Relaxed structures: Fm-3m Ir(110) on Pm-3n V3Ge(110)

3 cells of Ir(110) on 1 of V3Ge(110), with [1-1-2] along [001]; the film is strained by +0.8% and +0.8% in the plane and −0.2% along its normal. The learned potential PET-MAD placed the film on the substrate, for up to three pairs of terminations. DFT then relaxed up to 6 Å on each side of the interface, with the rest of the substrate held and the rest of the film rigid, and the same atoms of each slab alone.

The interface (Ge8Ir27V24), relaxed in r2SCAN+rVV10:
59
Lattice="4.7298 0 0 0 6.6889 0 0 0 38.4" pbc="T T F"
Ge 2.365 3.379 7.107
Ge 0.001 6.644 7.105
V 4.729 4.091 7.782
V 2.365 5.938 7.786
V 1.182 1.668 8.658
V 3.55 1.668 8.657
V 2.365 4.26 9.485
V 0.001 5.767 9.484
Ge 2.365 0.009 10.315
Ge 0 3.33 10.314
V 0.001 0.84 11.125
V 2.366 2.503 11.124
V 1.182 5.015 11.969
V 3.551 5.015 11.969
V 2.365 0.836 12.799
V 0 2.508 12.799
Ge 0 0 13.635
Ge 2.365 3.345 13.635
V 4.721 4.19 14.449
V 2.365 5.862 14.456
V 1.175 1.67 15.295
V 3.557 1.672 15.284
V 2.363 4.177 16.146
V 0.002 5.873 16.152
Ge 2.368 0.025 16.923
Ge 0.021 3.348 16.909
V 0.035 0.92 17.808
V 2.361 2.469 17.857
V 3.428 4.927 18.413
V 1.112 5.184 18.841
V 2.834 0.581 19.433
V 4.637 2.797 19.453
Ir 2.253 3.042 20.394
Ir 0.64 0.713 20.546
Ir 3.885 5.208 20.709
Ir 3.02 0.743 22.002
Ir 4.631 2.975 21.995
Ir 1.466 5.176 21.972
Ir 0.663 0.749 23.314
Ir 2.259 2.964 23.315
Ir 3.842 5.195 23.357
Ir 3.044 0.738 24.725
Ir 4.615 2.967 24.725
Ir 1.476 5.201 24.697
Ir 0.676 0.738 26.052
Ir 2.253 2.968 26.052
Ir 3.829 5.197 26.052
Ir 3.041 0.737 27.368
Ir 4.618 2.966 27.368
Ir 1.464 5.196 27.368
Ir 0.677 0.736 28.741
Ir 2.254 2.966 28.741
Ir 3.83 5.196 28.741
Ir 3.044 0.736 30.143
Ir 4.621 2.965 30.143
Ir 1.468 5.195 30.143
Ir 0.68 0.734 31.322
Ir 2.257 2.964 31.322
Ir 3.834 5.193 31.322

The strained slab of Fm-3m Ir(110) alone (Ir27), relaxed in r2SCAN+rVV10:
27
Lattice="4.7298 0 0 0 6.6889 0 0 0 24" pbc="T T F"
Ir 0.675 0.751 6.741
Ir 2.252 2.98 6.741
Ir 3.828 5.21 6.741
Ir 3.04 0.75 7.918
Ir 4.616 2.98 7.918
Ir 1.463 5.21 7.918
Ir 0.675 0.751 9.319
Ir 2.251 2.98 9.319
Ir 3.828 5.21 9.319
Ir 3.039 0.751 10.675
Ir 4.616 2.98 10.675
Ir 1.463 5.21 10.675
Ir 0.674 0.751 12.007
Ir 2.251 2.981 12.007
Ir 3.828 5.211 12.007
Ir 3.039 0.75 13.323
Ir 4.616 2.979 13.323
Ir 1.463 5.209 13.323
Ir 0.675 0.75 14.696
Ir 2.252 2.979 14.696
Ir 3.829 5.209 14.696
Ir 3.042 0.749 16.098
Ir 4.619 2.979 16.098
Ir 1.466 5.208 16.098
Ir 0.679 0.747 17.277
Ir 2.255 2.977 17.277
Ir 3.832 5.206 17.277
